Relaxed structures: BaHf3N4

In BaHf3N4, one N atom in 24 (3-fold site) was replaced by C, P or Cl. All runs used one cell of 48 atoms, in which the atoms and the lattice relaxed.

C substituting for N (3-fold site) in BaHf3N4 (P63/mmc), 1 in 24, relaxed in r2SCAN:
{"group": "P31m", "cell": {"a": 5.676, "c": 23.276}, "sites": [["Ba", "3c", 0, 0.3403, 0.2498], ["Ba", "3c", 0, 0.6663, 0.75], ["C", "1a", 0, 0, 0.163], ["Hf", "1a", 0, 0, 0.5006], ["Hf", "1a", 0, 0, 0.999], ["Hf", "2b", "1/3", "2/3", 0.5007], ["Hf", "2b", "1/3", "2/3", 0.9992], ["Hf", "3c", 0, 0.3334, 0.8851], ["Hf", "3c", 0, 0.3334, 0.6145], ["Hf", "3c", 0, 0.6672, 0.3863], ["Hf", "3c", 0, 0.6693, 0.1148], ["N", "1a", 0, 0, 0.3404], ["N", "1a", 0, 0, 0.6605], ["N", "1a", 0, 0, 0.8391], ["N", "2b", "1/3", "2/3", 0.159], ["N", "2b", "1/3", "2/3", 0.3414], ["N", "2b", "1/3", "2/3", 0.6606], ["N", "2b", "1/3", "2/3", 0.8391], ["N", "3c", 0, 0.3327, 0.0532], ["N", "3c", 0, 0.3334, 0.4456], ["N", "3c", 0, 0.6666, 0.5557], ["N", "3c", 0, 0.6666, 0.9442]]}

C substituting for N (3-fold site) in BaHf3N4 (P63/mmc), 1 in 24, relaxed in PBEsol:
{"group": "P31m", "cell": {"a": 5.638, "c": 23.036}, "sites": [["Ba", "3c", 0, 0.3402, 0.2499], ["Ba", "3c", 0, 0.6664, 0.7499], ["C", "1a", 0, 0, 0.1641], ["Hf", "1a", 0, 0, 0.5006], ["Hf", "1a", 0, 0, 0.999], ["Hf", "2b", "1/3", "2/3", 0.5007], ["Hf", "2b", "1/3", "2/3", 0.9993], ["Hf", "3c", 0, 0.3333, 0.8849], ["Hf", "3c", 0, 0.3334, 0.6147], ["Hf", "3c", 0, 0.6671, 0.3861], ["Hf", "3c", 0, 0.6687, 0.1149], ["N", "1a", 0, 0, 0.3391], ["N", "1a", 0, 0, 0.6618], ["N", "1a", 0, 0, 0.8378], ["N", "2b", "1/3", "2/3", 0.1603], ["N", "2b", "1/3", "2/3", 0.3401], ["N", "2b", "1/3", "2/3", 0.6618], ["N", "2b", "1/3", "2/3", 0.8378], ["N", "3c", 0, 0.3329, 0.0536], ["N", "3c", 0, 0.3334, 0.4453], ["N", "3c", 0, 0.6666, 0.5559], ["N", "3c", 0, 0.6666, 0.9439]]}

P substituting for N (3-fold site) in BaHf3N4 (P63/mmc), 1 in 24, relaxed in r2SCAN:
{"group": "P31m", "cell": {"a": 5.704, "c": 23.482}, "sites": [["Ba", "3c", 0, 0.3605, 0.2563], ["Ba", "3c", 0, 0.666, 0.7491], ["Hf", "1a", 0, 0, 0.5026], ["Hf", "1a", 0, 0, 0.9973], ["Hf", "2b", "1/3", "2/3", 0.5026], ["Hf", "2b", "1/3", "2/3", 0.9955], ["Hf", "3c", 0, 0.3331, 0.8832], ["Hf", "3c", 0, 0.3336, 0.6151], ["Hf", "3c", 0, 0.6466, 0.1086], ["Hf", "3c", 0, 0.669, 0.3898], ["N", "1a", 0, 0, 0.3436], ["N", "1a", 0, 0, 0.6603], ["N", "1a", 0, 0, 0.8378], ["N", "2b", "1/3", "2/3", 0.1537], ["N", "2b", "1/3", "2/3", 0.3454], ["N", "2b", "1/3", "2/3", 0.6606], ["N", "2b", "1/3", "2/3", 0.838], ["N", "3c", 0, 0.3303, 0.0498], ["N", "3c", 0, 0.3341, 0.4482], ["N", "3c", 0, 0.666, 0.557], ["N", "3c", 0, 0.6681, 0.9412], ["P", "1a", 0, 0, 0.1719]]}

P substituting for N (3-fold site) in BaHf3N4 (P63/mmc), 1 in 24, relaxed in PBEsol:
{"group": "P31m", "cell": {"a": 5.668, "c": 23.194}, "sites": [["Ba", "3c", 0, 0.3621, 0.2559], ["Ba", "3c", 0, 0.6665, 0.7491], ["Hf", "1a", 0, 0, 0.5024], ["Hf", "1a", 0, 0, 0.9975], ["Hf", "2b", "1/3", "2/3", 0.5024], ["Hf", "2b", "1/3", "2/3", 0.9958], ["Hf", "3c", 0, 0.3331, 0.8831], ["Hf", "3c", 0, 0.3335, 0.6153], ["Hf", "3c", 0, 0.647, 0.1092], ["Hf", "3c", 0, 0.6692, 0.3893], ["N", "1a", 0, 0, 0.3416], ["N", "1a", 0, 0, 0.6616], ["N", "1a", 0, 0, 0.8365], ["N", "2b", "1/3", "2/3", 0.156], ["N", "2b", "1/3", "2/3", 0.3437], ["N", "2b", "1/3", "2/3", 0.6619], ["N", "2b", "1/3", "2/3", 0.8367], ["N", "3c", 0, 0.33, 0.0505], ["N", "3c", 0, 0.3343, 0.4476], ["N", "3c", 0, 0.6662, 0.5571], ["N", "3c", 0, 0.6678, 0.9412], ["P", "1a", 0, 0, 0.1731]]}

Cl substituting for N (3-fold site) in BaHf3N4 (P63/mmc), 1 in 24, relaxed in r2SCAN:
{"group": "P31m", "cell": {"a": 5.694, "c": 23.54}, "sites": [["Ba", "3c", 0, 0.3555, 0.2591], ["Ba", "3c", 0, 0.6651, 0.7493], ["Cl", "1a", 0, 0, 0.1676], ["Hf", "1a", 0, 0, 0.5026], ["Hf", "1a", 0, 0, 0.9983], ["Hf", "2b", "1/3", "2/3", 0.5027], ["Hf", "2b", "1/3", "2/3", 0.9959], ["Hf", "3c", 0, 0.3322, 0.8833], ["Hf", "3c", 0, 0.3336, 0.6152], ["Hf", "3c", 0, 0.6273, 0.104], ["Hf", "3c", 0, 0.669, 0.3903], ["N", "1a", 0, 0, 0.3437], ["N", "1a", 0, 0, 0.6602], ["N", "1a", 0, 0, 0.8377], ["N", "2b", "1/3", "2/3", 0.1546], ["N", "2b", "1/3", "2/3", 0.3452], ["N", "2b", "1/3", "2/3", 0.6603], ["N", "2b", "1/3", "2/3", 0.8387], ["N", "3c", 0, 0.3226, 0.0514], ["N", "3c", 0, 0.3344, 0.4482], ["N", "3c", 0, 0.6656, 0.5571], ["N", "3c", 0, 0.6705, 0.9406]]}

Cl substituting for N (3-fold site) in BaHf3N4 (P63/mmc), 1 in 24, relaxed in PBEsol:
{"group": "P31m", "cell": {"a": 5.66, "c": 23.223}, "sites": [["Ba", "3c", 0, 0.3539, 0.2588], ["Ba", "3c", 0, 0.6653, 0.7493], ["Cl", "1a", 0, 0, 0.1686], ["Hf", "1a", 0, 0, 0.5022], ["Hf", "1a", 0, 0, 0.9984], ["Hf", "2b", "1/3", "2/3", 0.5023], ["Hf", "2b", "1/3", "2/3", 0.996], ["Hf", "3c", 0, 0.3324, 0.8833], ["Hf", "3c", 0, 0.3335, 0.6153], ["Hf", "3c", 0, 0.63, 0.1053], ["Hf", "3c", 0, 0.669, 0.3896], ["N", "1a", 0, 0, 0.3412], ["N", "1a", 0, 0, 0.6616], ["N", "1a", 0, 0, 0.8365], ["N", "2b", "1/3", "2/3", 0.157], ["N", "2b", "1/3", "2/3", 0.343], ["N", "2b", "1/3", "2/3", 0.6617], ["N", "2b", "1/3", "2/3", 0.8373], ["N", "3c", 0, 0.3243, 0.052], ["N", "3c", 0, 0.3345, 0.4475], ["N", "3c", 0, 0.6658, 0.557], ["N", "3c", 0, 0.6692, 0.9407]]}
